Relaxed surfaces of GeS2 (I-42d)

Miller indices refer to the conventional cell with roughly a = 5.5 Å, c = 9.1 Å. A slab's termination, or an adsorbate's site, needn't be the most stable one. Unless it was free, the lattice is the bulk crystal's, which may come from another functional.

A (112) slab (10 Ge and 20 S atoms), relaxed in r2SCAN+rVV10 with the first 12 atoms held:
30
Lattice="6.0029 0 0 0 7.8448 0 0 0 28.6724" pbc="T T F"
S 3.05 3.874 12.815
S 0.049 5.932 12.815
S 2.986 0.049 12.888
S 5.988 1.912 12.888
Ge 0.877 0 13.594
Ge 3.878 1.961 13.594
S 3.489 2.01 15.784
S 0.487 7.796 15.784
S 0.423 3.971 15.858
S 3.425 5.835 15.858
Ge 4.317 3.922 16.563
Ge 1.315 5.884 16.563
S 5.317 1.957 6.863
S 2.329 0.052 7.176
Ge 2.99 2.398 7.381
Ge 0.422 0.547 7.995
S 2.726 2.018 9.698
S 5.42 7.659 9.768
S 5.529 3.974 9.916
S 2.544 5.815 9.896
Ge 3.404 3.88 10.626
Ge 0.46 5.848 10.628
S 3.902 0.081 18.313
S 4.002 3.812 18.767
S 0.965 5.977 18.786
S 0.919 1.969 19.062
Ge 1.965 0.018 19.407
Ge 4.73 1.782 19.421
S 3.756 1.71 21.484
S 2.763 7.752 21.511

A (110) slab (16 Ge and 32 S atoms), relaxed in r2SCAN+rVV10:
48
Lattice="7.8448 0 0 0 9.0883 0 0 0 29.5897" pbc="T T F"
S 1.441 0.89 7.315
S 4.541 4.796 7.52
S 7.302 7.202 7.795
Ge 7.129 0.398 8.079
Ge 5.452 6.477 8.814
Ge 1.944 2.415 8.856
S 4.06 3.298 8.857
S 0.063 3.631 8.889
S 3.858 8.057 8.899
Ge 3.888 0.082 10.825
S 2.073 1.365 10.849
Ge 7.774 4.678 10.848
S 1.835 5.825 10.883
S 5.844 5.784 10.889
S 5.855 1.147 10.96
S 7.787 3.493 12.735
S 3.852 8.046 12.745
Ge 5.877 2.35 12.844
Ge 1.944 6.911 12.822
S 3.955 3.468 12.89
S 0.043 8.063 12.883
S 2.006 5.763 14.728
Ge 7.843 0.089 14.808
S 5.944 1.246 14.775
Ge 3.924 4.633 14.782
S 5.823 5.79 14.815
S 1.916 1.219 14.862
S 3.879 3.519 16.707
Ge 5.89 6.894 16.746
S 7.812 8.012 16.7
Ge 1.978 2.367 16.768
S 0.07 3.502 16.845
S 3.98 8.037 16.854
S 5.912 5.691 18.63
Ge 3.994 0.134 18.742
S 5.924 1.24 18.701
S 2.088 1.281 18.707
S 1.849 5.909 18.741
Ge 0.034 4.626 18.765
S 0.065 3.513 20.691
Ge 1.978 6.959 20.734
S 7.707 7.842 20.733
S 3.86 8.175 20.701
Ge 6.315 1.933 20.776
Ge 4.638 4.942 21.511
S 4.466 2.658 21.794
S 7.227 0.251 22.07
S 2.481 5.434 22.274

A (100) slab (10 Ge and 20 S atoms), relaxed in r2SCAN+rVV10 with the first 10 atoms held:
30
Lattice="5.5471 0 0 0 9.0883 0 0 0 27.6989" pbc="T T F"
S 1.387 1.136 12.428
S 4.091 3.408 12.497
S 4.229 7.952 12.497
S 1.387 5.68 12.566
Ge 2.774 4.544 13.884
Ge 0 6.816 13.884
S 4.16 5.68 15.202
S 4.16 1.136 15.34
S 1.456 3.408 15.271
S 1.318 7.952 15.271
S 3.778 5.11 6.394
S 3.817 7.139 6.749
S 0.959 5.488 7.299
Ge 2.688 4.824 8.442
Ge 5.234 6.785 8.506
S 1.541 3.22 9.504
S 1.169 8.079 9.531
S 4.145 1.126 9.809
S 3.936 5.769 9.996
Ge 5.545 0.019 11.112
Ge 2.762 2.281 11.097
Ge 0.016 0.022 16.643
Ge 2.813 2.316 16.672
S 1.409 1.139 17.97
S 4.031 3.458 18.089
S 4.213 8.025 18.097
S 1.631 5.865 18.188
Ge 5.284 6.347 18.979
Ge 2.499 4.2 19.727
S 4.295 5.54 20.685

A (101) slab (12 Ge and 24 S atoms), relaxed in r2SCAN+rVV10:
36
Lattice="5.5471 0 0 0 10.6474 0 0 0 28.1045" pbc="T T F"
S 0.574 6.461 7.024
S 4.201 9.285 8.019
S 1.352 4.821 8.156
Ge 5.431 7.612 8.774
S 1.656 0.747 9.062
Ge 2.505 2.776 9.521
Ge 2.828 9.661 9.736
S 4.072 6.191 9.841
Ge 5.528 4.558 9.951
S 4.62 2.513 10.139
S 1.406 8.06 10.352
S 4.14 9.893 11.52
S 1.38 4.694 11.73
S 1.484 1.188 12.814
S 4.269 6.575 13.109
Ge 2.852 10.151 13.316
Ge 0.105 4.894 13.558
S 4.328 3.175 14.052
S 1.546 8.499 14.052
Ge 0.105 1.457 14.546
Ge 2.852 6.847 14.788
S 4.269 10.423 14.996
S 1.484 5.162 15.29
S 1.38 1.656 16.374
S 4.14 7.104 16.584
S 1.406 8.938 17.752
S 4.62 3.838 17.966
Ge 5.528 1.793 18.153
S 4.072 0.159 18.263
Ge 2.828 7.337 18.368
Ge 2.505 3.574 18.584
S 1.656 5.603 19.043
Ge 5.431 9.386 19.331
S 1.352 1.53 19.949
S 4.201 7.713 20.086
S 0.574 10.537 21.08
